Relaxed structures: Fm-3m Ni(111) on Pm-3n Nb3Pt(111)

9 cells of Ni(111) on 1 of Nb3Pt(111), with [01-1] along [10-1]; the film is strained by −0.9% and −0.9% in the plane and +0.9% along its normal. The learned potential PET-MAD placed the film on the substrate, for up to three pairs of terminations. DFT then relaxed up to 6 Å on each side of the interface, with the rest of the substrate held and the rest of the film rigid, and the same atoms of each slab alone.

The interface (24 Nb, 54 Ni and 8 Pt atoms), relaxed in r2SCAN+rVV10:
86
Lattice="7.2961 0 0 -3.648 6.3186 0 0 0 35.84" pbc="T T F"
Pt -0.008 4.213 6.644
Nb 1.774 0.172 7.123
Nb 6.261 1.465 7.12
Nb 2.901 4.696 7.121
Pt 3.646 2.106 7.846
Nb 0.853 2.54 8.498
Nb -1.884 4.309 8.5
Nb 1.023 5.793 8.495
Pt 0.001 0.004 9.38
Nb 2.767 0.495 9.975
Nb 5.478 2.151 9.975
Nb 2.691 3.678 9.977
Pt -0.001 4.212 10.713
Nb 5.452 0.004 11.482
Nb 0.923 1.592 11.482
Nb 4.564 4.722 11.485
Pt 3.648 2.106 12.19
Nb -0.931 2.593 12.958
Nb 1.868 4.217 12.958
Nb -0.937 5.827 12.955
Pt 0 0.001 13.691
Nb 4.576 0.553 14.445
Nb 1.841 2.081 14.445
Nb 4.527 3.683 14.447
Pt -0.002 4.21 14.989
Nb 1.709 0.03 16.068
Nb 6.414 1.465 16.075
Nb 2.818 4.827 16.082
Pt 3.65 2.106 16.702
Nb 1.083 2.824 17.149
Nb 0.654 5.843 17.149
Nb -1.742 3.971 17.151
Ni 1.207 0.709 18.837
Ni 6.082 0.654 18.841
Ni 3.691 4.903 18.861
Ni 2.475 2.791 19.142
Ni 4.857 2.761 19.141
Ni 3.643 0.72 19.15
Ni -0.064 2.776 19.203
Ni 1.275 4.843 19.197
Ni -1.177 4.968 19.207
Ni 0.01 1.364 21.087
Ni 2.415 1.381 21.12
Ni 4.895 1.37 21.122
Ni 3.665 3.521 21.119
Ni -2.442 5.613 21.088
Ni 2.462 5.612 21.087
Ni -1.225 3.511 21.179
Ni 1.221 3.469 21.176
Ni 0.036 5.611 21.18
Ni -1.205 2.087 23.131
Ni 1.221 2.081 23.148
Ni 3.658 2.091 23.116
Ni -2.428 4.206 23.148
Ni 2.445 4.199 23.131
Ni -3.638 6.303 23.121
Ni -1.21 6.305 23.13
Ni 1.238 6.304 23.149
Ni 0.01 4.197 23.156
Ni 1.224 0.688 25.148
Ni 3.656 0.688 25.148
Ni 6.088 0.688 25.148
Ni 0.008 2.794 25.148
Ni 2.44 2.794 25.148
Ni 4.872 2.794 25.148
Ni -1.208 4.9 25.148
Ni 1.224 4.9 25.148
Ni 3.656 4.9 25.148
Ni 0.008 1.39 27.17
Ni 2.44 1.39 27.17
Ni 4.872 1.39 27.17
Ni -1.208 3.496 27.17
Ni 1.224 3.496 27.17
Ni 3.656 3.496 27.17
Ni -2.424 5.602 27.17
Ni 0.008 5.602 27.17
Ni 2.44 5.602 27.17
Ni -1.208 2.092 29.191
Ni 1.224 2.092 29.191
Ni 3.656 2.092 29.191
Ni -2.424 4.198 29.191
Ni 0.008 4.198 29.191
Ni 2.44 4.198 29.191
Ni -3.64 6.304 29.191
Ni -1.208 6.304 29.191
Ni 1.224 6.304 29.191

The slab of Pm-3n Nb3Pt(111) alone (24 Nb and 8 Pt atoms), relaxed in r2SCAN+rVV10:
32
Lattice="7.2961 0 0 -3.648 6.3186 0 0 0 24" pbc="T T F"
Pt -0.008 4.213 6.719
Nb 1.774 0.172 7.197
Nb 6.261 1.465 7.194
Nb 2.901 4.696 7.196
Pt 3.646 2.106 7.921
Nb 0.853 2.54 8.573
Nb -1.884 4.309 8.574
Nb 1.023 5.793 8.569
Pt 0.001 0.004 9.454
Nb 2.767 0.495 10.049
Nb 5.478 2.151 10.05
Nb 2.691 3.678 10.052
Pt -0.001 4.212 10.788
Nb 5.452 0.004 11.556
Nb 0.923 1.592 11.557
Nb 4.564 4.722 11.559
Pt 3.648 2.106 12.265
Nb -0.934 2.593 13.035
Nb 1.869 4.213 13.037
Nb -0.939 5.833 13.033
Pt -0.001 0.002 13.764
Nb 4.565 0.518 14.546
Nb 4.564 3.691 14.549
Nb 1.817 2.106 14.55
Pt -0.002 4.212 15.068
Nb -0.852 1.601 16.047
Nb 2.691 4.787 16.052
Nb -1.848 6.251 16.052
Pt 3.644 2.114 16.721
Nb 1.093 2.916 17.306
Nb -1.673 3.914 17.313
Nb 0.573 5.818 17.299

The strained slab of Fm-3m Ni(111) alone (54 Ni atoms), relaxed in r2SCAN+rVV10:
54
Lattice="7.2961 0 0 -3.648 6.3186 0 0 0 24" pbc="T T F"
Ni 1.225 0.685 6.988
Ni 3.657 0.685 6.988
Ni 6.089 0.685 6.988
Ni 0.009 2.791 6.988
Ni 2.441 2.791 6.988
Ni 4.873 2.791 6.988
Ni -1.207 4.897 6.988
Ni 1.225 4.897 6.988
Ni 3.657 4.897 6.988
Ni 0.011 1.386 8.981
Ni 2.443 1.386 8.981
Ni 4.875 1.386 8.981
Ni -1.205 3.492 8.981
Ni 1.227 3.492 8.981
Ni 3.659 3.492 8.981
Ni -2.421 5.598 8.981
Ni 0.011 5.598 8.981
Ni 2.443 5.598 8.981
Ni -1.206 2.089 10.992
Ni 1.226 2.089 10.992
Ni 3.658 2.089 10.992
Ni -2.422 4.195 10.992
Ni 0.01 4.195 10.992
Ni 2.442 4.195 10.992
Ni -3.638 6.301 10.992
Ni -1.206 6.301 10.992
Ni 1.226 6.301 10.992
Ni 1.228 0.683 13.011
Ni 3.66 0.683 13.011
Ni 6.092 0.683 13.011
Ni 0.012 2.789 13.011
Ni 2.444 2.789 13.011
Ni 4.876 2.789 13.011
Ni -1.204 4.896 13.011
Ni 1.228 4.896 13.011
Ni 3.66 4.896 13.011
Ni 0.012 1.385 15.032
Ni 2.444 1.385 15.032
Ni 4.876 1.385 15.032
Ni -1.204 3.492 15.032
Ni 1.228 3.492 15.032
Ni 3.66 3.492 15.032
Ni -2.42 5.598 15.032
Ni 0.012 5.598 15.032
Ni 2.444 5.598 15.032
Ni -1.204 2.087 17.054
Ni 1.228 2.087 17.054
Ni 3.66 2.087 17.054
Ni -2.42 4.194 17.054
Ni 0.012 4.194 17.054
Ni 2.444 4.194 17.054
Ni -3.636 6.3 17.054
Ni -1.204 6.3 17.054
Ni 1.228 6.3 17.054

The interface (24 Nb, 54 Ni and 8 Pt atoms), relaxed in r2SCAN+rVV10:
86
Lattice="7.2961 0 0 -3.648 6.3186 0 0 0 35.84" pbc="T T F"
Nb 1.712 0.264 6.699
Nb 6.216 1.357 6.701
Nb 3.013 4.706 6.697
Pt 3.644 2.106 7.306
Nb 0.807 2.616 7.94
Nb -1.799 4.307 7.942
Nb 0.985 5.72 7.934
Pt 0.003 0.003 8.938
Nb 2.764 0.491 9.444
Nb 5.481 2.147 9.445
Nb 2.691 3.681 9.446
Pt -0.002 4.213 10.229
Nb 5.438 0.004 10.97
Nb 0.93 1.607 10.968
Nb 4.572 4.71 10.973
Pt 3.648 2.106 11.683
Nb -0.915 2.63 12.436
Nb 1.829 4.212 12.439
Nb -0.912 5.797 12.437
Pt 0 0.002 13.159
Nb 4.561 0.538 13.957
Nb 1.829 2.103 13.955
Nb 4.554 3.681 13.957
Pt -0.001 4.214 14.64
Nb 2.661 4.729 15.346
Nb -1.776 6.262 15.348
Nb -0.886 1.654 15.353
Pt 3.646 2.103 16.203
Nb 1.061 2.714 16.904
Nb -1.838 4.053 16.905
Nb 0.772 5.88 16.907
Pt 3.648 6.317 17.14
Ni 3.644 0.711 18.996
Ni -0.047 2.79 19.04
Ni 2.466 2.786 18.986
Ni 4.853 2.767 18.982
Ni 1.245 4.848 19.037
Ni -1.178 4.939 19.043
Ni 1.251 0.718 19.113
Ni 6.041 0.688 19.116
Ni 3.675 4.857 19.108
Ni 0.007 1.392 21.087
Ni 2.445 1.397 21.084
Ni 4.858 1.388 21.084
Ni -1.228 3.5 21.063
Ni 1.224 3.472 21.063
Ni 3.66 3.482 21.08
Ni -2.42 5.595 21.085
Ni 0.024 5.611 21.066
Ni 2.433 5.595 21.085
Ni 1.22 2.088 23.091
Ni 3.654 2.089 23.097
Ni 6.085 2.091 23.075
Ni 0.006 4.195 23.066
Ni 2.438 4.193 23.073
Ni 4.87 4.198 23.09
Ni -1.208 6.302 23.074
Ni 1.225 6.3 23.091
Ni 3.654 6.301 23.088
Ni 1.22 0.686 25.093
Ni 3.652 0.686 25.093
Ni 6.084 0.686 25.093
Ni 0.004 2.792 25.093
Ni 2.436 2.792 25.093
Ni 4.868 2.792 25.093
Ni -1.212 4.899 25.093
Ni 1.22 4.899 25.093
Ni 3.652 4.899 25.093
Ni 0.004 1.388 27.115
Ni 2.436 1.388 27.115
Ni 4.868 1.388 27.115
Ni -1.212 3.494 27.115
Ni 1.22 3.494 27.115
Ni 3.652 3.494 27.115
Ni -2.428 5.6 27.115
Ni 0.004 5.6 27.115
Ni 2.436 5.6 27.115
Ni 1.22 2.09 29.136
Ni 3.652 2.09 29.136
Ni 6.084 2.09 29.136
Ni 0.004 4.196 29.136
Ni 2.436 4.196 29.136
Ni 4.868 4.196 29.136
Ni -1.212 6.303 29.136
Ni 1.22 6.303 29.136
Ni 3.652 6.303 29.136

The slab of Pm-3n Nb3Pt(111) alone (24 Nb and 8 Pt atoms), relaxed in r2SCAN+rVV10:
32
Lattice="7.2961 0 0 -3.648 6.3186 0 0 0 24" pbc="T T F"
Nb 1.712 0.264 6.722
Nb 6.216 1.357 6.724
Nb 3.013 4.706 6.72
Pt 3.644 2.106 7.329
Nb 0.807 2.616 7.963
Nb -1.799 4.307 7.965
Nb 0.985 5.72 7.957
Pt 0.003 0.003 8.961
Nb 2.764 0.491 9.467
Nb 5.481 2.147 9.468
Nb 2.691 3.681 9.469
Pt -0.002 4.213 10.252
Nb 5.438 0.004 10.993
Nb 0.93 1.607 10.991
Nb 4.572 4.71 10.997
Pt 3.648 2.106 11.706
Nb -0.927 2.613 12.462
Nb 1.849 4.213 12.467
Nb -0.925 5.816 12.465
Pt -0.002 0.003 13.221
Nb 4.575 0.529 13.98
Nb 1.815 2.09 13.975
Nb 4.549 3.698 13.98
Pt -0.001 4.21 14.585
Nb -0.879 1.675 15.458
Nb 2.635 4.729 15.454
Nb -1.767 6.238 15.454
Pt 3.642 2.112 16.121
Nb 1.038 2.797 16.818
Nb -1.749 4.017 16.823
Nb 0.696 5.823 16.817
Pt 0.001 0.004 17.297
